Relaxed surfaces of ScZnIn (F-43m)

Miller indices refer to the conventional cell with roughly a = 6.4 Å. A slab's termination, or an adsorbate's site, needn't be the most stable one. Unless it was free, the lattice is the bulk crystal's, which may come from another functional.

A (111) slab (4 In, 4 Sc and 4 Zn atoms), relaxed in r2SCAN with the first 6 atoms held:
12
Lattice="4.4853 0 0 -2.2426 3.8844 0 0 0 27.7178" pbc="T T F"
In 2.243 1.295 11.112
Zn 0 0 12.028
Sc 0 2.59 12.943
In 0 0 14.774
Zn 0 2.59 15.69
Sc 2.243 1.295 16.606
In 0 2.59 7.806
Zn 2.243 1.295 8.242
Sc 0 0 9.291
In 0 2.59 18.423
Zn 2.243 1.295 19.452
Sc 0 0 20.095

A (331) slab (20 In, 20 Sc and 20 Zn atoms), relaxed in r2SCAN with the first 26 atoms held:
60
Lattice="4.4853 0 0 0 19.5509 0 0 0 29.4522" pbc="T T F"
In 0 4.116 11.816
In 2.243 13.891 11.816
Zn 2.243 2.572 12.179
Zn 0 12.348 12.179
Sc 0 1.029 12.543
Sc 2.243 10.804 12.543
In 2.243 7.717 13.271
In 0 17.493 13.271
Zn 0 6.174 13.635
Zn 2.243 15.949 13.635
Sc 2.243 4.63 13.998
Sc 0 14.406 13.998
In 2.243 1.543 14.726
In 0 11.319 14.726
Zn 0 0 15.09
Zn 2.243 9.775 15.09
Sc 0 8.232 15.454
Sc 2.243 18.007 15.454
In 0 5.145 16.181
In 2.243 14.92 16.181
Zn 2.243 3.601 16.545
Zn 0 13.377 16.545
Sc 0 2.058 16.909
Sc 2.243 11.833 16.909
In 2.243 8.746 17.637
In 0 18.522 17.637
Zn 2.243 1.606 7.633
In 0 3 7.735
Sc 0 0.054 8.043
In 0 16.719 8.24
Zn 0 13.633 8.507
Zn 2.243 14.942 9.035
Zn 0 5.236 9.192
In 2.243 6.605 9.236
Sc 2.243 12.072 9.492
Sc 2.243 3.64 9.649
In 2.243 0.59 10.256
In 0 10.336 10.282
Zn 2.243 8.917 10.526
Zn 0 18.548 10.614
Sc 0 15.174 10.686
Sc 0 7.313 11.122
Sc 2.243 17.231 11.086
Zn 0 7.188 17.997
Zn 2.243 16.999 17.993
Sc 2.243 5.607 18.383
Sc 0 15.434 18.371
In 2.243 2.559 19.082
In 0 12.376 19.115
Zn 0 0.964 19.525
Zn 2.243 10.8 19.506
Sc 0 9.316 19.731
Sc 2.243 19.064 19.75
In 2.243 15.743 20.395
In 0 6.114 20.595
Sc 0 3.116 21.091
In 2.243 7.916 21.051
Zn 0 14.44 21.092
Zn 2.243 4.632 21.22
Sc 2.243 12.925 21.194

A (100) slab (10 In, 10 Sc and 10 Zn atoms), relaxed in r2SCAN:
30
Lattice="6.3432 0 0 0 6.3432 0 0 0 30.7579" pbc="T T F"
Zn 1.586 4.757 7.759
In 3.185 0.012 8.98
In 6.33 3.159 8.98
Sc 6.14 0.204 9.064
Sc 3.375 2.968 9.064
Zn 1.586 1.586 10.612
Zn 4.757 4.757 10.612
Sc 3.177 0.006 12.208
In 6.337 0.005 12.212
In 3.177 3.166 12.212
Sc 6.338 3.165 12.208
Zn 4.757 1.586 13.805
Zn 1.586 4.757 13.783
Sc 0.007 0 15.379
In 3.173 0 15.379
Sc 3.164 3.172 15.379
In 6.342 3.172 15.379
Zn 1.586 1.586 16.974
Zn 4.757 4.757 16.953
In 3.177 3.177 18.546
In 6.337 6.338 18.546
Sc 6.338 3.178 18.55
Sc 3.177 6.337 18.55
Zn 4.757 1.586 20.146
Zn 1.586 4.757 20.146
Sc 3.375 3.375 21.694
Sc 6.14 6.139 21.694
In 6.33 3.184 21.778
In 3.185 6.331 21.778
Zn 1.586 1.586 22.999

A (210) slab (20 In, 20 Sc and 20 Zn atoms), relaxed in r2SCAN:
60
Lattice="6.3432 0 0 0 14.1837 0 0 0 29.0837" pbc="T T F"
Zn 0.774 9.419 7.863
Zn 4.735 2.398 8.18
In 4.026 4.948 8.22
In 3.202 0.149 8.588
In 6.071 6.979 8.744
Sc 6.307 0.237 8.94
Sc 1.722 11.914 8.975
Sc 2.733 7.447 9.135
Zn 4.91 12.027 9.316
Zn 1.54 5.019 9.394
In 0.117 2.901 10.255
Sc 3.176 2.877 10.336
Sc 0.078 9.781 10.396
In 3.355 10.003 10.407
Zn 1.738 0.66 10.953
Zn 4.758 7.778 11.022
Sc 0.09 5.699 11.687
In 3.217 5.677 11.703
In 0.135 12.758 11.657
Sc 3.395 12.788 11.716
Zn 4.862 3.557 12.391
Zn 1.694 10.694 12.434
Sc 0.13 1.43 13.087
In 3.306 1.401 13.119
In 0.076 8.511 13.149
Sc 3.221 8.509 13.151
Zn 1.654 6.369 13.842
Zn 4.909 13.49 13.852
In 0.108 4.233 14.538
Sc 3.273 4.25 14.511
In 3.28 11.369 14.546
Sc 0.102 11.352 14.573
Zn 1.737 2.112 15.232
Zn 4.826 9.233 15.242
Sc 0.05 7.093 15.933
In 3.248 7.091 15.934
In 0.135 0.017 15.964
Sc 3.301 14.172 15.997
Zn 4.866 4.908 16.65
Zn 1.69 12.045 16.693
Sc 0.223 2.814 17.367
In 3.307 2.845 17.427
In 0.045 9.925 17.381
Sc 3.262 9.903 17.396
Zn 4.91 0.759 18.131
Zn 1.587 7.824 18.061
In 0.183 5.599 18.676
Sc 3.25 5.821 18.688
Sc 0.004 12.726 18.748
In 3.288 12.701 18.829
Zn 4.711 10.583 19.69
Zn 1.739 3.575 19.768
Sc 5.905 8.155 19.949
Sc 3.135 1.182 20.144
Sc 4.894 3.688 20.109
In 2.899 8.623 20.339
In 0.03 1.27 20.495
In 0.855 10.654 20.863
Zn 1.563 13.204 20.904
Zn 3.945 6.183 21.221

A (210) slab (20 In, 20 Sc and 20 Zn atoms), relaxed in r2SCAN:
60
Lattice="6.3432 0 0 0 14.1837 0 0 0 29.0837" pbc="T T F"
Sc 1.51 12.473 7.802
Zn 4.833 12.12 7.998
In 4.091 0.497 8.166
In 6.046 2.708 8.735
In 3.051 9.965 8.687
Zn 1.418 7.637 8.945
Sc 6.231 9.996 8.967
Sc 2.72 3.048 9.069
Zn 4.763 7.737 9.366
Zn 1.5 0.646 9.453
Sc 6.322 5.524 10.173
In 3.094 5.736 10.181
Sc 3.152 12.729 10.411
In 6.284 12.778 10.363
Zn 4.631 3.532 10.974
Zn 1.565 10.63 11.028
Sc 3.205 8.498 11.611
In 3.066 1.408 11.727
Sc 6.28 1.437 11.708
In 6.314 8.506 11.706
Zn 1.517 6.389 12.353
Zn 4.708 13.509 12.487
Sc 3.047 4.246 13.096
In 6.245 4.256 13.097
Sc 6.27 11.348 13.14
In 3.116 11.341 13.166
Zn 4.688 9.209 13.82
Zn 1.481 2.13 13.867
In 3.1 7.085 14.482
Sc 6.267 7.071 14.499
Sc 3.095 0.021 14.585
In 6.271 0.007 14.602
Zn 4.652 4.962 15.217
Zn 1.516 12.066 15.263
Sc 3.098 9.927 15.944
In 6.287 9.935 15.918
In 3.073 2.836 15.986
Sc 6.219 2.846 15.988
Zn 1.536 7.766 16.597
Zn 4.689 0.703 16.73
Sc 3.108 5.655 17.376
In 6.238 5.684 17.357
In 3.142 12.769 17.378
Sc 0.033 12.778 17.473
Zn 1.46 3.56 18.11
Zn 4.736 10.645 18.056
In 3.113 8.498 18.721
Sc 6.324 8.546 18.672
In 6.265 1.355 18.903
Sc 3.15 1.568 18.911
Zn 4.671 6.446 19.63
Zn 1.591 13.538 19.718
Sc 5.892 4.043 20.015
Sc 3.06 11.279 20.117
Zn 4.59 13.638 20.139
In 2.874 4.384 20.349
In 6.223 11.31 20.397
In 0.919 6.595 20.917
Zn 1.661 9.156 21.086
Sc 4.682 8.803 21.282

A (310) slab (44 In, 44 Sc and 44 Zn atoms), relaxed in r2SCAN:
132
Lattice="12.6863 0 0 6.3432 20.0588 0 0 0 24.9294" pbc="T T F"
Zn 5.297 4.64 7.202
Zn 11.641 4.64 7.202
Zn 5.297 14.67 7.202
Zn 11.641 14.67 7.202
Sc 4.86 1.753 7.9
Sc 11.204 1.753 7.9
In 8.655 9.455 7.912
In 14.998 9.455 7.912
Sc 4.86 11.782 7.9
Sc 11.204 11.782 7.9
In 8.655 19.485 7.912
In 14.998 19.485 7.912
Zn 1.56 2.012 8.256
Zn 7.903 2.012 8.256
In 6.655 7.119 8.27
In 12.998 7.119 8.27
Zn 7.903 12.041 8.256
Zn 14.246 12.041 8.256
In 6.655 17.148 8.27
In 12.998 17.148 8.27
Sc 3.623 6.774 8.546
Sc 9.966 6.774 8.546
Sc 9.966 16.803 8.546
Sc 16.309 16.803 8.546
Zn 4.865 9.109 9.191
Zn 11.209 9.109 9.191
Zn 11.209 19.139 9.191
Zn 17.552 19.139 9.191
In 3.265 3.903 9.366
In 9.608 3.903 9.366
In 9.608 13.933 9.366
In 15.951 13.933 9.366
Sc 6.439 4.072 9.499
Sc 12.782 4.072 9.499
Sc 6.439 14.101 9.499
Sc 12.782 14.101 9.499
In 6.404 0.999 10.411
In 12.747 0.999 10.411
Zn 8.091 6.004 10.373
Zn 14.434 6.004 10.373
In 6.404 11.029 10.411
In 12.747 11.029 10.411
Zn 8.091 16.033 10.373
Zn 14.434 16.033 10.373
Sc 3.225 1.019 10.502
Sc 9.568 1.019 10.502
Sc 9.568 11.048 10.502
Sc 15.912 11.048 10.502
In 3.278 8.039 11.35
Sc 6.408 7.994 11.328
In 9.621 8.039 11.35
Sc 12.752 7.994 11.328
Sc 6.408 18.024 11.328
Sc 12.752 18.024 11.328
In 9.621 18.068 11.35
In 15.964 18.068 11.35
Zn 4.843 2.991 11.453
Zn 11.187 2.991 11.453
Zn 4.843 13.02 11.453
Zn 11.187 13.02 11.453
Sc 3.279 5.007 12.412
In 6.474 5.007 12.412
Sc 9.622 5.007 12.412
In 12.817 5.007 12.412
Zn 7.949 10.021 12.412
Zn 14.292 10.021 12.412
In 6.474 15.036 12.412
Sc 9.622 15.036 12.412
In 12.817 15.036 12.412
Sc 15.965 15.036 12.412
Zn 7.949 20.051 12.412
Zn 14.292 20.051 12.412
Zn 4.843 7.023 13.371
Zn 11.187 7.023 13.371
Zn 11.187 17.052 13.371
Zn 17.53 17.052 13.371
In 3.278 1.974 13.474
Sc 6.408 2.019 13.495
In 9.621 1.974 13.474
Sc 12.752 2.019 13.495
Sc 6.408 12.048 13.495
In 9.621 12.004 13.474
Sc 12.752 12.048 13.495
In 15.964 12.004 13.474
Sc 3.225 8.994 14.322
Sc 9.568 8.994 14.322
Sc 9.568 19.024 14.322
Sc 15.912 19.024 14.322
In 6.404 9.014 14.413
In 12.747 9.014 14.413
In 6.404 19.043 14.413
In 12.747 19.043 14.413
Zn 1.748 4.009 14.451
Zn 8.091 4.009 14.451
Zn 8.091 14.039 14.451
Zn 14.434 14.039 14.451
Sc 6.439 5.942 15.325
Sc 12.782 5.942 15.325
Sc 6.439 15.971 15.325
Sc 12.782 15.971 15.325
In 3.265 6.11 15.457
In 9.608 6.11 15.457
In 9.608 16.139 15.457
In 15.951 16.139 15.457
Zn 4.865 0.904 15.632
Zn 11.209 0.904 15.632
Zn 4.865 10.933 15.632
Zn 11.209 10.933 15.632
Sc 3.623 3.239 16.278
Sc 9.966 3.239 16.278
Sc 9.966 13.269 16.278
Sc 16.309 13.269 16.278
In 6.655 2.894 16.553
In 12.998 2.894 16.553
Zn 7.903 8.001 16.568
Zn 14.246 8.001 16.568
In 6.655 12.924 16.553
In 12.998 12.924 16.553
Zn 7.903 18.031 16.568
Zn 14.246 18.031 16.568
In 2.311 0.558 16.912
In 8.655 0.558 16.912
Sc 4.86 8.26 16.923
Sc 11.204 8.26 16.923
In 8.655 10.587 16.912
In 14.998 10.587 16.912
Sc 11.204 18.29 16.923
Sc 17.547 18.29 16.923
Zn 5.297 5.373 17.622
Zn 11.641 5.373 17.622
Zn 5.297 15.402 17.622
Zn 11.641 15.402 17.622
